Relaxed structures: Fm-3m NbN(100) on P-1 Ca2V2O7(100)

5 cells of NbN(100) on 1 of Ca2V2O7(100), with [031] along [010]; the film is strained by +3.3% and −3.7% in the plane and +0.4% along its normal. The learned potential PET-MAD placed the film on the substrate, for up to three pairs of terminations. DFT then relaxed up to 6 Å on each side of the interface, with the rest of the substrate held and the rest of the film rigid, and the same atoms of each slab alone.

The interface (16 Ca, 30 N, 30 Nb, 56 O and 16 V atoms), relaxed in r2SCAN+rVV10:
148
Lattice="6.9153 0 0 0.4812 6.9786 0 0 0 50.4" pbc="T T F"
O 3.115 6.958 7.288
O 1.125 4.556 7.869
O 3.896 2.444 7.978
O 6.563 6.928 8.098
V 2.854 1.15 8.419
Ca 6.195 2.265 8.448
Ca 3.404 4.818 8.36
V 7.047 5.513 8.821
O 1.402 1.728 9.069
O 5.666 4.49 9.194
O 3.518 0.086 9.76
O 1.081 5.937 10.278
O 3.14 4.281 10.553
O 5.636 1.743 10.738
V 4.377 0.66 11.172
Ca 0.959 1.126 11.382
O 0.653 3.53 11.433
Ca 5.218 4.008 11.54
V 1.84 4.676 11.545
O 5.474 6.328 12.028
O 3.27 1.517 12.093
O 1.59 6.157 12.688
O 2.763 4.128 13.114
O 0.611 1.787 13.737
O 5.825 3.978 13.829
V 2.43 5.574 14.239
Ca 2.925 2.143 14.344
Ca 5.954 6.308 14.292
O 3.626 6.713 14.405
V 6.431 2.647 14.704
O 5.12 1.58 15.08
O 1.097 5.858 15.224
O 3.218 4.276 15.576
O 0.329 3.132 16.164
O 2.45 1.55 16.517
O 5.343 5.828 16.66
V 4.032 4.761 17.037
O 6.836 0.695 17.336
Ca 4.508 1.099 17.449
Ca 0.622 5.265 17.397
V 1.116 1.834 17.502
O 4.637 3.43 17.912
O 2.936 5.62 18.004
O 0.784 3.28 18.627
O 1.957 1.25 19.053
O 7.202 5.889 19.676
O 5.02 1.101 19.769
V 1.625 2.696 20.178
Ca 5.148 3.431 20.231
O 2.821 3.836 20.344
Ca 2.6 6.244 20.283
V 6.106 6.748 20.643
O 4.795 5.681 21.02
O 0.292 2.981 21.163
O 2.412 1.399 21.516
O 6.439 0.255 22.104
O 2.125 5.651 22.456
O 4.537 2.951 22.6
V 3.226 1.884 22.976
Ca 6.732 2.388 23.337
O 6.511 4.796 23.276
Ca 4.184 5.201 23.388
V 0.792 5.936 23.441
O 3.831 0.552 23.851
O 2.131 2.743 23.944
O 6.894 0.403 24.567
O 1.633 5.352 24.992
O 6.261 2.879 25.549
O 4.69 5.184 25.7
Ca 4.372 0.541 26.092
Ca 1.661 3.402 26.144
V 1.304 6.811 26.117
O 1.946 1.033 26.466
V 5.202 3.785 26.533
O 3.826 2.803 26.947
O 6.38 0.017 27.082
O 2.185 5.491 27.561
O 6.092 4.048 27.952
O 4.428 6.958 28.325
V 3.193 5.969 28.875
Ca 6.515 0.644 29.215
Ca 2.985 2.23 29.17
O 0.788 2.932 29.77
O 3.762 4.579 29.801
O 1.847 0.165 29.851
O 5.062 2.206 29.907
V 6.065 3.854 29.893
O 6.468 5.602 30.018
N 6.886 0.984 31.733
N 2.83 2.345 31.784
Nb 0.8 2.952 31.833
N 5.727 3.886 31.887
N 1.611 5.12 31.87
Nb 1.989 0.205 32.029
Nb 4.889 1.807 32.002
Nb 3.579 4.484 32.012
Nb 6.638 5.986 32.022
N 4.544 6.605 31.966
Nb 6.949 0.985 34.013
Nb 2.979 2.591 33.979
Nb 5.703 3.638 34.012
N 0.88 3.139 34.146
Nb 1.765 5.326 34.066
Nb 4.577 6.683 34.101
N 2.106 0.462 34.218
N 3.804 4.616 34.224
N 6.556 5.818 34.218
N 4.89 1.656 34.293
N 6.886 0.904 36.294
N 2.865 2.371 36.28
N 5.684 3.649 36.277
N 1.684 5.157 36.333
N 4.495 6.461 36.338
Nb 2.026 0.315 36.38
Nb 0.794 3.018 36.425
Nb 3.7 4.393 36.443
Nb 6.508 5.736 36.443
Nb 4.831 1.506 36.474
N 2.204 0.547 38.547
Nb 0.177 1.245 38.547
N 5.066 1.943 38.547
Nb 3.039 2.64 38.547
N 1.013 3.338 38.547
Nb 5.902 4.036 38.547
N 3.875 4.734 38.547
Nb 1.849 5.432 38.547
N 6.738 6.13 38.547
Nb 4.711 6.828 38.547
N 0.181 1.25 40.712
N 3.044 2.646 40.712
N 5.906 4.042 40.712
N 1.853 5.437 40.712
N 4.715 6.833 40.712
Nb 2.208 0.551 40.908
Nb 5.07 1.947 40.908
Nb 1.017 3.342 40.908
Nb 3.88 4.738 40.908
Nb 6.742 6.134 40.908
Nb 0.181 1.238 42.829
Nb 3.043 2.634 42.829
Nb 5.906 4.03 42.829
Nb 1.853 5.426 42.829
Nb 4.715 6.821 42.829
N 2.211 0.544 43.105
N 5.073 1.94 43.105
N 1.021 3.336 43.105
N 3.883 4.732 43.105
N 6.745 6.127 43.105

The slab of P-1 Ca2V2O7(100) alone (16 Ca, 56 O and 16 V atoms), relaxed in r2SCAN+rVV10:
88
Lattice="6.9153 0 0 0.4812 6.9786 0 0 0 38.4" pbc="T T F"
O 3.115 6.958 7.648
O 1.125 4.556 8.229
O 3.896 2.444 8.338
O 6.563 6.928 8.459
Ca 3.404 4.818 8.72
V 2.854 1.15 8.779
Ca 6.195 2.265 8.808
V 7.047 5.513 9.182
O 1.402 1.728 9.429
O 5.666 4.49 9.554
O 3.518 0.086 10.121
O 1.081 5.937 10.639
O 3.14 4.281 10.913
O 5.636 1.743 11.099
V 4.377 0.66 11.532
Ca 0.959 1.126 11.743
O 0.653 3.53 11.794
Ca 5.218 4.008 11.9
V 1.84 4.676 11.906
O 5.474 6.328 12.388
O 3.27 1.517 12.453
O 1.59 6.157 13.048
O 2.763 4.128 13.474
O 0.611 1.787 14.097
O 5.825 3.978 14.19
V 2.43 5.574 14.599
Ca 2.925 2.143 14.704
Ca 5.954 6.308 14.652
O 3.626 6.713 14.765
V 6.431 2.647 15.064
O 5.12 1.58 15.441
O 1.097 5.858 15.584
O 3.218 4.276 15.937
O 0.329 3.132 16.525
O 2.45 1.55 16.877
O 5.343 5.828 17.021
V 4.032 4.761 17.397
O 6.836 0.695 17.696
Ca 4.508 1.099 17.809
Ca 0.622 5.265 17.758
V 1.116 1.834 17.862
O 4.637 3.43 18.272
O 2.936 5.62 18.364
O 0.784 3.28 18.988
O 1.957 1.25 19.413
O 7.202 5.889 20.036
O 5.02 1.101 20.129
V 1.625 2.696 20.539
Ca 5.148 3.431 20.591
Ca 2.6 6.244 20.643
O 2.821 3.836 20.704
V 6.106 6.748 21.003
O 4.795 5.681 21.38
O 0.292 2.981 21.524
O 2.412 1.399 21.876
O 6.439 0.255 22.464
O 2.125 5.651 22.817
O 4.537 2.951 22.96
V 3.226 1.884 23.337
O 6.511 4.796 23.636
Ca 6.732 2.388 23.697
Ca 4.184 5.201 23.749
V 0.792 5.936 23.802
O 3.831 0.552 24.211
O 2.131 2.743 24.304
O 6.894 0.403 24.927
O 1.633 5.352 25.353
O 6.38 3.01 25.949
O 4.677 5.192 26.012
Ca 4.433 0.537 26.499
V 1.373 6.827 26.492
O 2.078 0.995 26.609
Ca 1.778 3.395 26.64
V 5.274 3.873 26.868
O 4.009 2.796 27.303
O 6.499 0.231 27.486
O 2.15 5.558 27.756
O 6.131 4.447 28.286
O 3.975 0.053 28.84
O 1.337 2.807 28.948
V 3.084 5.995 29.216
Ca 3.451 2.272 29.597
V 6.804 3.379 29.618
Ca 6.714 6.691 29.679
O 3.583 4.581 29.942
O 5.76 2.085 30.051
O 2.077 6.941 30.163
O 7.031 4.535 30.76

The strained slab of Fm-3m NbN(100) alone (30 N and 30 Nb atoms), relaxed in r2SCAN+rVV10:
60
Lattice="6.9153 0 0 0.4812 6.9786 0 0 0 25.6" pbc="T T F"
N 6.97 0.96 7.011
N 5.808 3.82 7.044
N 1.71 5.106 7.089
N 4.589 6.591 7.119
N 2.913 2.346 7.161
Nb 2.042 0.181 7.427
Nb 4.976 1.756 7.425
Nb 0.85 2.967 7.409
Nb 3.753 4.467 7.431
Nb 6.635 5.905 7.398
Nb 0.081 0.989 9.379
Nb 3.006 2.54 9.385
Nb 5.764 3.663 9.361
Nb 1.798 5.311 9.381
Nb 4.587 6.518 9.369
N 2.161 0.428 9.543
N 0.939 3.134 9.509
N 6.616 5.808 9.505
N 4.921 1.593 9.57
N 3.806 4.535 9.596
N 6.933 0.897 11.619
N 2.903 2.337 11.627
N 5.721 3.648 11.618
N 1.71 5.14 11.626
N 4.553 6.459 11.622
Nb 2.063 0.254 11.789
Nb 4.876 1.518 11.827
Nb 0.831 3.005 11.791
Nb 3.713 4.377 11.828
Nb 6.548 5.719 11.812
N 2.262 0.533 13.897
Nb 0.235 1.231 13.897
N 5.124 1.929 13.897
Nb 3.098 2.627 13.897
N 1.071 3.325 13.897
Nb 5.96 4.022 13.897
N 3.934 4.72 13.897
Nb 1.907 5.418 13.897
N 6.796 6.116 13.897
Nb 4.769 6.814 13.897
N 0.24 1.236 16.063
N 3.102 2.632 16.063
N 5.964 4.028 16.063
N 1.911 5.424 16.063
N 4.774 6.819 16.063
Nb 2.266 0.537 16.258
Nb 5.129 1.933 16.258
Nb 1.076 3.329 16.258
Nb 3.938 4.724 16.258
Nb 6.8 6.12 16.258
Nb 0.24 1.224 18.179
Nb 3.102 2.62 18.179
Nb 5.964 4.016 18.179
Nb 1.911 5.412 18.179
Nb 4.774 6.807 18.179
N 2.269 0.531 18.456
N 5.132 1.926 18.456
N 1.079 3.322 18.456
N 3.941 4.718 18.456
N 6.804 6.114 18.456
